Relaxed structures: Pnma IrSi(010) on P4/nmm LaOF(100)

2 cells of IrSi(010) on 3 of LaOF(100), with [100] along [001]; the film is strained by +4.9% and −2.5% in the plane and −2.9% along its normal. The learned potential PET-MAD placed the film on the substrate, for up to three pairs of terminations. DFT then relaxed up to 6 Å on each side of the interface, with the rest of the substrate held and the rest of the film rigid, and the same atoms of each slab alone.

The interface (27 F, 32 Ir, 27 La, 27 O and 32 Si atoms), relaxed in r2SCAN+rVV10:
145
Lattice="0 5.7971 0 -12.1761 0 0 0 0 43.2" pbc="T T F"
O -12.172 0.122 6.722
O -8.114 0.122 6.722
O -4.055 0.122 6.722
La -10.148 1.296 6.811
La -6.089 1.296 6.811
La -2.03 1.296 6.811
F -12.17 2.889 6.794
F -8.111 2.889 6.794
F -4.052 2.889 6.794
O -10.148 0.053 8.719
O -6.09 0.053 8.719
O -2.031 0.053 8.719
F -10.146 2.913 8.741
F -6.088 2.913 8.741
F -2.029 2.913 8.741
La -8.118 4.572 8.65
La -4.059 4.572 8.65
La -0.001 4.572 8.65
La -10.148 1.248 10.807
La -6.09 1.248 10.807
La -2.031 1.248 10.807
F -8.117 2.899 10.774
F -4.058 2.899 10.774
F 0 2.899 10.774
O -8.118 5.788 10.768
O -4.059 5.788 10.768
O 0 5.788 10.768
O -10.147 0 12.81
O -6.088 0 12.81
O -2.029 0 12.81
F -10.147 2.899 12.81
F -6.088 2.899 12.81
F -2.029 2.899 12.81
La -8.117 4.543 12.81
La -4.059 4.543 12.81
La 0 4.543 12.81
O -8.117 0 14.839
O -4.059 0 14.839
O 0 0 14.839
La -10.147 1.254 14.839
La -6.088 1.254 14.839
La -2.029 1.254 14.839
F -8.117 2.899 14.839
F -4.059 2.899 14.839
F 0 2.899 14.839
O -10.147 0 16.868
O -6.088 0 16.868
O -2.029 0 16.868
F -10.147 2.899 16.868
F -6.088 2.899 16.868
F -2.029 2.899 16.868
La -8.117 4.543 16.868
La -4.059 4.543 16.868
La 0 4.543 16.868
F 0 2.912 18.847
O -12.172 0.054 18.887
La -6.063 1.235 18.927
La -10.143 1.267 18.877
La -2.059 1.28 18.905
F -8.118 2.903 18.886
F -4.078 2.894 18.906
O -8.077 5.773 18.909
O -4.104 5.758 18.951
F -6.146 2.907 20.82
F -10.154 2.969 20.773
F -2.031 2.993 20.801
O -10.024 0.035 20.947
O -2.109 0.073 20.941
La -8.13 4.471 20.872
La -0.017 4.613 20.917
La -4.031 4.508 21.039
O -6.129 5.748 21.14
F -4.101 2.422 22.365
F -0.062 2.841 22.482
F -8.128 2.737 22.635
O -0.022 0.099 22.819
La -10.313 1.442 22.839
La -1.898 1.333 22.945
La -6.197 1.32 23.023
O -3.614 5.539 23.39
O -8.447 0.247 23.928
Si -3.85 5.65 25.047
Si -9.264 0.007 25.369
Ir -11.526 5.013 25.365
Ir -11.033 2.02 25.649
Si -0.864 3.14 25.555
Ir -5.184 1.845 25.663
Ir -5.898 4.784 25.712
Si -7.273 2.92 25.799
Ir -2.167 4.89 26.616
Ir -2.541 1.957 26.687
Si -0.4 0.773 26.867
Si -4.252 3.701 26.914
Si -10.42 3.838 27.015
Si -6.57 0.761 27.146
Ir -8.759 1.82 27.233
Ir -8.224 4.732 27.253
Si -3.396 0.004 28.511
Si -1.351 2.879 28.558
Si -9.741 0.029 28.709
Ir -11.283 1.883 28.686
Ir -5.036 1.865 28.728
Si -7.227 2.922 28.718
Ir -11.917 4.768 28.698
Ir -5.659 4.762 28.687
Si -6.556 0.764 30.219
Si -0.529 0.798 30.212
Ir -8.759 1.831 30.207
Si -10.408 3.674 30.209
Si -4.238 3.703 30.233
Ir -8.199 4.724 30.225
Ir -2.676 1.826 30.299
Ir -2.103 4.734 30.27
Si -9.623 0.007 31.818
Si -3.535 0.007 31.818
Ir -11.229 1.841 31.817
Ir -5.141 1.841 31.817
Si -7.318 2.903 31.82
Si -1.23 2.903 31.82
Ir -11.821 4.76 31.818
Ir -5.733 4.76 31.818
Si -6.586 0.805 33.396
Si -0.498 0.805 33.396
Ir -8.799 1.846 33.36
Ir -2.712 1.846 33.36
Si -10.374 3.705 33.391
Si -4.286 3.705 33.391
Ir -8.158 4.742 33.359
Ir -2.07 4.742 33.359
Si -9.612 0.007 35.021
Si -3.524 0.007 35.021
Si -7.341 2.907 35.023
Si -1.253 2.907 35.023
Ir -11.284 1.822 35.056
Ir -5.196 1.822 35.056
Ir -11.761 4.72 35.056
Ir -5.673 4.72 35.056
Ir -8.787 1.765 36.4
Ir -2.699 1.765 36.4
Ir -8.172 4.661 36.402
Ir -2.084 4.661 36.402
Si -6.708 0.755 36.489
Si -0.62 0.755 36.489
Si -10.25 3.653 36.487
Si -4.162 3.653 36.487

The strained slab of Pnma IrSi(010) alone (32 Ir and 32 Si atoms), relaxed in r2SCAN+rVV10:
64
Lattice="0 5.7971 0 -12.1761 0 0 0 0 25.6" pbc="T T F"
Si -3.735 0.08 7.314
Si -1.082 2.979 7.314
Si -9.707 0.048 7.437
Si -7.286 2.946 7.437
Ir -11.176 1.969 7.461
Ir -5.214 1.951 7.479
Ir -11.78 4.85 7.479
Ir -5.817 4.867 7.462
Ir -2.638 1.897 8.683
Ir -2.178 4.795 8.684
Si -0.505 0.819 8.782
Si -4.312 3.717 8.782
Si -6.603 0.789 8.876
Si -10.391 3.688 8.877
Ir -8.772 1.829 8.966
Ir -8.222 4.728 8.966
Si -3.49 0.007 10.435
Si -1.327 2.905 10.435
Si -9.71 0.032 10.502
Ir -11.271 1.895 10.498
Ir -5.093 1.893 10.491
Si -7.282 2.93 10.502
Ir -11.898 4.79 10.493
Ir -5.722 4.793 10.498
Si -6.584 0.793 12.03
Si -0.537 0.809 12.039
Ir -8.776 1.841 12.032
Si -10.411 3.692 12.036
Si -4.283 3.708 12.044
Ir -8.216 4.738 12.028
Ir -2.704 1.837 12.109
Ir -2.113 4.733 12.103
Si -9.641 0.01 13.641
Si -3.553 0.01 13.641
Ir -11.247 1.844 13.64
Ir -5.159 1.844 13.64
Si -7.337 2.906 13.643
Si -1.249 2.906 13.643
Ir -11.839 4.762 13.641
Ir -5.751 4.762 13.641
Si -6.604 0.808 15.219
Si -0.516 0.808 15.219
Ir -8.818 1.848 15.183
Ir -2.73 1.848 15.183
Si -10.393 3.707 15.213
Si -4.305 3.707 15.213
Ir -8.176 4.745 15.182
Ir -2.088 4.745 15.182
Si -9.631 0.01 16.844
Si -3.543 0.01 16.844
Si -7.36 2.909 16.846
Si -1.272 2.909 16.846
Ir -11.303 1.825 16.879
Ir -5.215 1.825 16.879
Ir -11.779 4.723 16.879
Ir -5.691 4.723 16.879
Ir -8.806 1.767 18.223
Ir -2.717 1.767 18.223
Ir -8.19 4.664 18.225
Ir -2.102 4.664 18.225
Si -6.727 0.758 18.311
Si -0.639 0.758 18.311
Si -10.269 3.656 18.31
Si -4.181 3.656 18.31
